Relaxed point defects in CdZnTe2 (P-4m2)

Each is one defect in a periodic cell, named by the atoms that it adds and removes. Nearby atoms may have rearranged, and its site needn't be the most stable one. Unless it was free, the lattice is the bulk crystal's, which may come from another functional.

One interstitial Li atom (Cd16LiTe32Zn16), relaxed in r2SCAN+rVV10 with the lattice free:
65
Lattice="0 0 -12.7486 8.9019 -8.9019 -6.3743 -17.8038 0 12.7486" pbc="T T T"
Te 6.636 -8.893 -14.426
Cd 0.002 -8.893 -12.738
Cd 4.355 -8.893 -12.667
Te 0.002 -2.26 -11.05
Te 0.002 -6.673 -11.007
Te 4.457 -6.65 -11.008
Zn -2.259 -2.253 -9.551
Zn -2.227 -6.67 -9.548
Zn 2.232 -6.67 -9.548
Te -2.217 -8.893 -8.091
Te 2.222 -8.893 -8.091
Te 6.663 -8.893 -8.091
Te -2.218 -4.451 -8.079
Te 2.222 -4.451 -8.079
Cd -4.434 -8.893 -6.371
Cd 0.002 -8.893 -6.364
Cd 4.439 -8.893 -6.371
Cd 0.002 -4.457 -6.356
Cd -4.443 -4.448 -6.364
Cd 4.448 -4.448 -6.364
Te -8.9 -6.625 -4.676
Te -4.44 -6.673 -4.648
Te 0.002 -6.674 -4.637
Te 4.445 -6.673 -4.648
Te -8.9 -2.212 -4.632
Te -4.445 -2.235 -4.634
Te 0.002 -2.233 -4.636
Li -8.9 -8.893 -3.177
Zn -2.221 -6.664 -3.18
Zn 2.225 -6.664 -3.18
Zn -11.161 -6.632 -3.177
Zn -6.638 -6.632 -3.177
Zn -11.129 -2.215 -3.173
Zn -6.67 -2.215 -3.173
Zn -2.218 -2.212 -3.177
Te -6.631 -8.893 -1.677
Te -2.218 -8.893 -1.721
Te 2.223 -8.893 -1.721
Te -11.12 -4.434 -1.705
Te -6.679 -4.434 -1.705
Te -2.241 -4.438 -1.72
Te 2.246 -4.438 -1.72
Cd 0.002 -4.541 -0.061
Cd -13.345 -4.437 0.011
Cd -8.9 -4.428 0.018
Cd -4.454 -4.437 0.011
Cd -8.9 -8.893 0.069
Cd -4.35 -8.893 0.082
Te -8.9 -6.652 1.738
Te -4.453 -6.65 1.741
Te -13.342 -2.212 1.726
Te -8.9 -2.211 1.737
Te -4.457 -2.212 1.726
Zn -11.12 -6.673 3.198
Zn -6.679 -6.673 3.198
Zn -15.54 -2.253 3.198
Zn -11.123 -2.221 3.194
Zn -6.676 -2.221 3.194
Te -6.658 -8.893 4.657
Te -11.143 -4.446 4.655
Te -6.656 -4.446 4.655
Cd -8.9 -8.893 6.326
Cd -8.9 -4.344 6.314
Te -13.354 -2.235 8.115
Zn -15.581 -2.212 9.572
